Relaxed surfaces of Gd3SnO (Pnma)

Miller indices refer to the conventional cell with roughly a = 6.9 Å, b = 9.7 Å, c = 6.8 Å. A slab's termination, or an adsorbate's site, needn't be the most stable one. Unless it was free, the lattice is the bulk crystal's, which may come from another functional.

A (010) slab (24 Gd, 8 O and 8 Sn atoms, net moment 190.5 μB), relaxed in r2SCAN with the first 20 atoms held:
40
Lattice="6.7766 0 0 0 6.7889 0 0 0 33.0697" pbc="T T F"
Gd 1.393 1.426 12.697
Gd 1.995 4.821 12.697
O 3.388 0 12.861
O 0 3.394 12.861
Gd 4.782 1.968 13.025
Gd 5.383 5.362 13.025
Gd 3.106 0.142 15.365
Sn 6.652 0.264 15.365
Gd 0.282 3.536 15.365
Sn 3.513 3.658 15.365
Gd 4.782 1.968 17.705
Gd 5.383 5.362 17.705
O 3.388 0 17.869
O 0 3.394 17.869
Gd 1.393 1.426 18.033
Gd 1.995 4.821 18.033
Sn 3.263 3.131 20.372
Gd 6.494 3.253 20.372
Sn 0.125 6.525 20.372
Gd 3.671 6.647 20.372
Gd 4.658 2.057 7.636
Gd 5.507 5.451 7.636
Gd 1.319 1.272 7.871
Gd 2.069 4.667 7.871
O 6.741 3.318 7.963
O 3.424 6.712 7.963
Sn 3.236 3.115 10.332
Gd 6.473 3.262 10.338
Sn 0.153 6.51 10.332
Gd 3.692 6.657 10.338
Gd 1.565 1.422 22.696
Gd 1.823 4.816 22.696
Gd 4.939 1.68 22.889
Gd 5.226 5.075 22.889
O 0.018 3.235 23.068
O 3.371 6.629 23.068
Sn 3.373 3.281 25.16
Sn 0.016 6.676 25.16
Gd 0.086 3.29 25.366
Gd 3.302 6.684 25.366

A (201) slab (48 Gd, 16 O and 16 Sn atoms, net moment 383.2 μB), relaxed in r2SCAN:
80
Lattice="10.0148 0 0 0 15.175 0 0 0 27.5185" pbc="T T F"
Sn 7.496 9.407 7.857
O 5.432 1.751 8.163
Gd 7.576 1.504 8.322
Gd 5.261 11.596 8.599
Gd 9.798 11.577 8.567
Gd 4.808 3.759 8.72
Gd 7.462 6.038 8.747
Gd 0.184 3.798 8.911
O 9.9 6.059 9.309
Sn 7.556 13.648 9.313
O 4.968 6.065 9.354
Sn 2.529 13.167 9.439
Gd 2.468 6.147 9.607
Gd 0.476 0.279 9.749
Gd 4.662 0.306 9.657
Gd 5.259 8.357 9.682
Gd 9.723 8.358 9.691
Gd 2.493 10.168 10.465
Sn 2.546 2.773 10.68
O 5.021 10.564 10.73
O 9.967 10.613 10.699
Sn 7.455 3.473 10.779
Gd 7.501 10.75 11.056
Gd 5.182 5.677 11.694
Gd 9.75 5.688 11.686
Gd 4.899 12.735 11.845
Gd 0.111 12.763 11.826
Gd 7.499 0.104 11.957
O 4.977 15.135 12.076
O 0.01 15.171 12.109
Sn 7.48 7.737 12.198
Gd 9.89 2.369 12.522
Sn 2.463 7.405 12.513
Gd 2.512 15.063 12.461
Gd 5.101 2.334 12.593
Gd 0.146 9.51 12.913
Gd 4.823 9.453 12.915
Gd 2.468 4.352 13.511
Sn 2.505 11.781 13.702
O 4.969 4.543 13.765
O 9.976 4.535 13.753
Sn 7.512 12.473 13.817
Gd 7.476 4.727 14.007
Gd 5.153 14.743 14.606
Gd 9.83 14.8 14.603
Gd 0.093 6.745 14.925
Sn 7.47 1.674 15.005
Gd 4.883 6.71 14.996
Gd 7.52 9.19 15.057
Sn 2.473 1.342 15.32
O 5.017 9.083 15.409
O 9.985 9.118 15.442
Gd 2.491 8.975 15.561
Gd 5.118 11.491 15.692
Gd 9.906 11.518 15.673
Gd 0.174 3.401 15.825
Gd 4.743 3.39 15.832
Gd 2.493 13.503 16.462
Sn 2.447 5.606 16.739
Sn 7.554 6.305 16.839
O 4.96 13.641 16.819
O 0.013 13.689 16.789
Gd 7.501 14.085 17.054
Gd 0.252 0.721 17.836
Gd 4.716 0.72 17.827
Gd 5.483 8.8 17.77
Gd 7.476 2.932 17.911
Gd 9.669 8.772 17.862
Sn 7.537 11.087 18.08
O 4.893 3.02 18.21
O 9.976 3.014 18.165
Sn 2.549 10.606 18.205
Gd 5.191 5.281 18.608
Gd 2.454 3.041 18.771
Gd 9.815 5.319 18.798
Gd 0.254 12.657 18.92
Gd 4.79 12.677 18.951
Gd 2.569 7.574 19.197
O 0.425 7.328 19.356
Sn 2.489 14.847 19.662

A (221) slab (60 Gd, 20 O and 20 Sn atoms, net moment 475.1 μB), relaxed in r2SCAN with the first 32 atoms held:
100
Lattice="12.099 0 0 3.8094 14.672 0 0 0 28.1083" pbc="T T F"
Gd 7.353 4.978 11.825
Gd 3.48 12.243 11.995
Gd 9.258 12.869 12.056
Gd 1.575 5.463 12.225
Sn 4.46 6.668 12.632
O 6.385 3.031 12.881
Gd 10.282 6.394 12.882
O 14.339 10.367 12.881
Gd 6.297 14.341 12.881
Sn 12.119 14.067 13.131
Gd 11.194 0.6 13.537
Gd 7.321 7.866 13.707
Gd 13.099 8.492 13.767
Gd 5.416 1.085 13.937
Sn 2.556 2.692 14.025
Gd 4.392 9.614 13.962
O 12.434 6.161 14.179
O 8.29 13.497 14.179
Sn 10.214 9.63 14.333
Gd 8.378 2.709 14.396
Gd 7.354 11.238 14.421
Gd 11.77 3.831 14.591
Gd 5.449 4.457 14.651
Gd 13.674 11.723 14.821
Sn 4.46 12.927 15.227
O 10.53 1.955 15.477
Gd 2.487 5.929 15.476
O 6.385 9.291 15.477
Gd 10.282 12.654 15.477
Sn 8.309 5.655 15.726
Gd 11.194 6.86 16.133
Gd 7.321 14.125 16.302
Gd 6.487 1.503 7.787
Sn 12.265 1.817 8.08
Gd 13.976 8.51 8.112
O 6.11 12.276 8.173
Gd 3.119 2.752 8.328
O 10.395 5.076 8.337
Gd 10.985 9.981 8.479
Gd 9.452 3.143 8.614
Gd 4.744 10.614 8.576
Sn 6.391 4.401 8.921
Gd 12.496 5.049 8.888
Gd 8.084 11.726 8.887
O 8.294 0.931 9.148
O 4.176 8.337 9.078
Sn 13.959 11.642 9.102
Gd 11.234 13.304 9.253
Gd 9.334 6.668 9.353
Gd 5.393 13.983 9.373
Gd 3.756 5.998 9.453
Sn 4.509 0.377 10.044
Gd 10.392 0.103 10.097
Gd 6.352 8.035 10.078
O 2.416 4.132 10.238
O 10.164 11.402 10.336
Sn 12.089 7.853 10.634
Gd 2.97 8.986 11.044
Gd 0.984 2.324 11.137
Gd 7.374 1.601 11.161
Gd 9.195 9.47 11.386
Gd 4.368 3.293 11.451
O 8.274 7.232 11.488
Sn 6.295 10.944 11.493
O 4.197 14.615 11.506
Sn 10.169 3.343 11.756
Gd 12.193 11.098 11.761
Gd 9.259 0.06 16.376
Gd 0.547 1.149 16.548
Gd 5.38 7.333 16.507
Sn 2.569 8.961 16.681
O 4.448 5.108 16.845
O 12.381 12.452 16.839
Sn 6.453 1.354 16.925
Gd 8.405 8.836 16.91
Gd 3.537 2.847 17.033
Gd 11.693 10.108 17.168
Gd 5.639 10.702 17.274
Gd 10.002 3.249 17.465
Sn 12.819 4.535 17.762
O 2.478 0.859 18.093
Gd 6.52 4.396 18.105
O 10.427 8.145 18.121
Gd 14.543 12.101 18.098
Sn 8.511 11.913 18.197
Gd 3.575 5.64 19.005
Gd 11.393 13.057 18.987
O 8.554 3.973 19.141
Gd 9.338 6.145 19.087
Gd 12.727 7.506 19.075
O 4.418 11.394 19.081
Sn 10.836 0.442 19.182
Gd 5.444 13.496 19.202
Gd 4.678 0.56 19.424
Sn 6.495 7.682 19.415
Gd 1.397 2.157 19.676
Gd 3.729 9.357 19.731
Gd 8.121 1.857 19.781
Gd 9.727 9.488 19.912
Sn 12.745 10.451 20.235

A (111) slab (36 Gd, 12 O and 12 Sn atoms, net moment 285.5 μB), relaxed in r2SCAN with the first 25 atoms held:
60
Lattice="9.5923 0 0 4.7874 11.104 0 0 0 28.7555" pbc="T T F"
Gd 9.585 5.898 12.016
Sn 4.715 2.75 12.414
Sn 9.335 2.673 12.574
Gd 12.303 8.226 12.572
Gd 7.108 8.054 12.932
Gd 4.83 10.764 13.45
Gd 6.808 4.732 13.692
O 7.207 10.441 13.743
O 12.003 10.441 13.743
Gd 2.82 5.046 13.795
Gd 9.585 10.119 14.037
Gd 2.519 1.725 14.554
Gd 6.916 1.552 14.914
Sn 9.885 7.105 14.913
Sn 4.912 7.029 15.072
Gd 9.635 3.88 15.471
Gd 12.412 9.267 15.816
O 2.42 3.853 15.906
O 7.216 3.853 15.906
Gd 6.808 9.544 15.996
Gd 4.797 3.827 16.341
Sn 9.52 0.678 16.74
Sn 4.547 0.602 16.899
Gd 7.516 6.154 16.898
Gd 11.913 5.982 17.258
Gd 4.703 8.208 7.751
Sn 4.815 5.058 8.297
Gd 7.637 10.308 8.546
Gd 11.573 10.265 8.716
Gd 4.797 2.033 9.113
Gd 11.483 6.698 9.296
O 7.129 1.406 9.442
Gd 7.555 6.967 9.367
Gd 9.579 1.04 9.532
O 2.448 1.387 9.459
Gd 7.52 3.764 10.141
Gd 2.086 3.584 10.449
Sn 5.1 9.236 10.614
Sn 9.638 9.014 10.859
Gd 4.819 5.926 11.216
Gd 2.851 0.292 11.543
O 11.976 5.907 11.529
O 7.228 5.886 11.554
Gd 6.793 0.547 11.68
Gd 9.649 8.659 17.772
Gd 2.021 2.672 18.144
O 7.263 8.281 18.086
O 11.999 8.263 18.091
Gd 7.528 2.911 18.238
Gd 4.833 7.955 18.364
Sn 9.624 5.063 19.054
Gd 12.237 10.536 19.109
Sn 4.9 4.945 19.312
Gd 6.955 10.467 19.315
O 6.909 1.439 19.686
O 2.632 1.432 19.802
Gd 4.784 1.63 20.175
Gd 7.59 7.083 20.157
Gd 11.639 7.154 20.254
Sn 9.621 9.504 20.869

A (212) slab (60 Gd, 20 O and 20 Sn atoms, net moment 475 μB), relaxed in r2SCAN with the first 36 atoms held:
100
Lattice="9.5923 0 0 4.7874 20.5957 0 0 0 27.0579" pbc="T T F"
Sn 9.503 6.252 11.504
Gd 4.78 13.797 11.543
Gd 12.094 16.555 11.48
Sn 4.53 6.21 11.676
Gd 6.899 16.462 11.868
Gd 9.617 18.855 11.923
Gd 2.003 8.458 12.337
Gd 7.607 8.787 12.372
O 7.199 18.92 12.354
O 11.995 18.92 12.354
Gd 2.711 0.783 12.84
Gd 4.78 18.986 12.785
Sn 5.08 11.035 13.032
Gd 7.108 0.69 13.229
Gd 4.83 3.448 13.166
Sn 9.699 10.993 13.204
O 2.411 3.194 13.52
O 7.207 3.194 13.52
Gd 7.607 13.338 13.461
Gd 11.595 13.647 13.579
Gd 7.306 5.699 13.812
Sn 9.503 15.991 13.836
Gd 9.585 2.941 13.875
Sn 4.53 15.95 14.008
Gd 2.111 5.606 14.2
Gd 4.83 7.999 14.255
O 2.411 8.064 14.686
O 7.207 8.064 14.686
Gd 11.595 18.198 14.669
Gd 7.607 18.526 14.704
Gd 9.585 8.129 15.118
Gd 2.711 10.522 15.173
Sn 0.292 0.178 15.365
Sn 4.912 0.137 15.537
Gd 4.83 13.187 15.498
Gd 7.108 10.429 15.561
O 11.777 20.56 8.12
Gd 9.604 20.137 8.179
O 7.444 20.586 8.224
Gd 7.609 2.031 8.336
Gd 2.021 2.047 8.498
Sn 9.639 12.32 8.533
Gd 9.575 5.067 8.554
Sn 4.794 12.219 8.763
Gd 12.221 14.433 8.775
Gd 6.973 14.566 8.818
O 2.328 4.497 8.919
O 7.232 4.414 8.957
Gd 4.791 4.052 9.084
Gd 2.814 6.854 9.167
Sn 9.441 17.097 9.313
Gd 9.592 8.921 9.368
Gd 6.776 6.758 9.507
Sn 4.787 16.809 9.45
Gd 6.727 19.288 9.843
Gd 12.501 19.48 9.899
O 2.333 9.086 10.08
O 7.233 9.088 10.094
Gd 4.799 9.412 10.261
Gd 7.415 11.544 10.463
Gd 11.776 11.493 10.638
Sn 5.053 1.391 10.733
Sn 9.674 1.211 10.913
Gd 9.581 14.374 10.921
O 7.176 14.064 11.148
Gd 7.651 3.64 11.16
Gd 1.987 3.936 11.243
O 11.983 14.058 11.156
Gd 2.846 2.455 15.801
Gd 6.759 2.708 15.869
O 12.033 12.911 15.925
O 7.205 12.951 15.945
Sn 4.767 5.23 16.052
Gd 9.615 12.589 16.139
Gd 7.457 15.419 16.187
Sn 9.305 5.026 16.334
Gd 11.681 15.361 16.383
Gd 4.822 17.656 16.566
O 12.011 17.804 17.041
Gd 6.778 7.59 17.134
Gd 2.898 7.794 17.128
O 7.165 17.782 17.086
Sn 4.836 10.24 17.635
Gd 9.581 18.173 17.595
Gd 12.455 20.246 17.662
Sn 9.718 9.859 17.77
Gd 9.624 2.39 17.972
Gd 6.691 20.138 18.005
O 7.158 1.993 18.11
O 2.485 1.948 18.162
Gd 12.201 12.393 18.207
Gd 7.018 12.574 18.265
Sn 4.764 14.812 18.324
Gd 2.865 4.32 18.433
Gd 4.798 1.368 18.523
Gd 6.714 4.334 18.572
Sn 9.536 14.897 18.648
Gd 9.698 6.742 18.844
Gd 6.975 16.793 19.212
Gd 12.248 16.957 19.187
